Relaxed surfaces of B2PAs (P3m1)

Miller indices refer to the conventional cell with roughly a = 3.3 Å, c = 5.4 Å. A slab's termination, or an adsorbate's site, needn't be the most stable one. Unless it was free, the lattice is the bulk crystal's, which may come from another functional.

A (10-10) slab (6 As, 12 B and 6 P atoms), relaxed in r2SCAN+rVV10 with the first 8 atoms held:
24
Lattice="3.2727 0 0 0 5.4306 0 0 0 28.9962" pbc="T T F"
P 1.636 1.956 12.609
B 1.636 5.416 12.609
B 0 2.595 13.553
As 0 4.682 13.553
P 0 1.956 15.443
B 0 5.416 15.443
B 1.636 2.595 16.388
As 1.636 4.682 16.388
P 1.636 1.952 6.999
B 1.636 0.152 7.243
As 0 4.646 7.807
B 0 2.583 7.895
P 0 1.956 9.792
B 0 5.427 9.767
B 1.636 2.587 10.73
As 1.636 4.676 10.704
P 1.636 1.951 18.268
B 1.636 5.412 18.288
B 0 2.61 19.183
As 0 4.69 19.252
P 0 1.928 21.114
B 0 5.393 21.183
B 1.636 2.794 21.646
As 1.636 4.669 22.177

A (11-20) slab (7 As, 14 B and 7 P atoms), relaxed in r2SCAN+rVV10:
28
Lattice="5.4306 0 0 0 5.6686 0 0 0 23.6982" pbc="T T F"
As 4.637 1.815 6.744
P 1.911 3.772 6.98
B 0.086 3.536 7.23
B 2.759 2.104 7.323
B 5.405 0.967 8.51
As 4.649 4.75 8.538
P 1.927 0.928 8.59
B 2.584 4.733 8.598
B 2.585 1.906 10.229
As 4.67 1.897 10.186
P 1.941 3.791 10.223
B 5.406 3.792 10.206
P 1.94 0.949 11.849
B 5.401 0.965 11.849
B 2.575 4.73 11.849
As 4.663 4.739 11.849
B 2.585 1.906 13.469
As 4.67 1.897 13.512
P 1.941 3.791 13.475
B 5.406 3.792 13.492
P 1.927 0.928 15.108
B 2.584 4.733 15.1
B 5.405 0.967 15.189
As 4.649 4.75 15.16
B 2.759 2.104 16.375
B 0.086 3.536 16.469
P 1.911 3.772 16.718
As 4.637 1.815 16.954

A (01-12) slab (14 As, 28 B and 14 P atoms), relaxed in r2SCAN+rVV10 with the first 18 atoms held:
56
Lattice="6.5455 0 0 0 7.8501 0 0 0 27.067" pbc="T T F"
As 1.636 2.893 11.507
As 4.909 2.893 11.507
B 1.636 4.765 12.284
B 4.909 4.765 12.284
P 0 0.325 12.822
P 3.273 0.325 12.822
B 1.636 1.45 13.014
B 4.909 1.45 13.014
As 0 4.94 13.467
As 3.273 4.94 13.467
B 0 6.812 14.245
B 3.273 6.812 14.245
P 1.636 2.372 14.783
P 4.909 2.372 14.783
B 0 3.496 14.975
B 3.273 3.496 14.975
As 1.636 6.987 15.428
As 4.909 6.987 15.428
P 1.636 2.111 7.014
P 4.909 2.111 7.014
As 1.311 6.535 7.459
As 5.234 6.535 7.459
B 0 2.955 7.559
B 3.273 2.964 7.563
B 1.607 0.561 8.287
B 4.939 0.561 8.287
P 0 4.165 9.022
P 3.273 4.24 8.957
B 1.6 5.296 9.129
B 4.945 5.296 9.129
As 0 0.815 9.539
As 3.273 0.767 9.473
B 0 2.703 10.338
B 3.273 2.707 10.285
P 1.632 6.156 10.89
P 4.913 6.156 10.89
B 0 7.267 11.076
B 3.273 7.263 11.065
B 1.643 1.031 16.224
B 4.903 1.031 16.224
P 0 4.399 16.729
P 3.273 4.354 16.79
B 1.642 5.497 16.859
B 4.904 5.497 16.859
As 0 1.264 17.412
As 3.273 1.144 17.452
B 3.273 3.074 18.326
B 0 3.192 18.316
B 0 7.464 18.518
B 3.273 7.252 18.579
P 1.552 6.387 18.709
P 4.993 6.387 18.709
As 1.661 3.003 19.618
As 4.884 3.003 19.618
B 0.84 4.796 19.593
B 5.705 4.796 19.593

A (11-21) slab (7 As, 14 B and 7 P atoms), relaxed in r2SCAN+rVV10 with the first 10 atoms held:
28
Lattice="5.6686 0 0 2.8343 5.6718 0 0 0 24.6359" pbc="T T F"
P 1.89 0.928 10.642
B 3.779 1.541 10.827
As 3.779 3.539 11.429
B 7.558 4.241 11.64
P 4.724 0.456 12.209
B 0.945 1.068 12.393
As 6.613 3.067 12.995
B 4.724 3.769 13.207
P 4.724 5.656 13.776
B 3.779 0.596 13.96
P 2.1 1.656 7.592
B 5.599 5.54 7.728
B 3.657 2.545 8.107
As 3.753 4.513 8.1
B 7.265 5.265 8.335
P 4.788 1.389 9.08
B 6.648 1.979 9.263
As 6.619 4 9.825
B 4.686 4.726 10.028
As 3.821 2.586 14.577
B 1.892 3.279 14.815
P 7.568 5.181 15.343
B 0.935 0.115 15.517
As 1.046 2.064 16.255
B 4.692 2.832 16.431
B 6.265 5.645 16.695
P 4.658 4.706 16.91
As 3.336 1.755 17.641
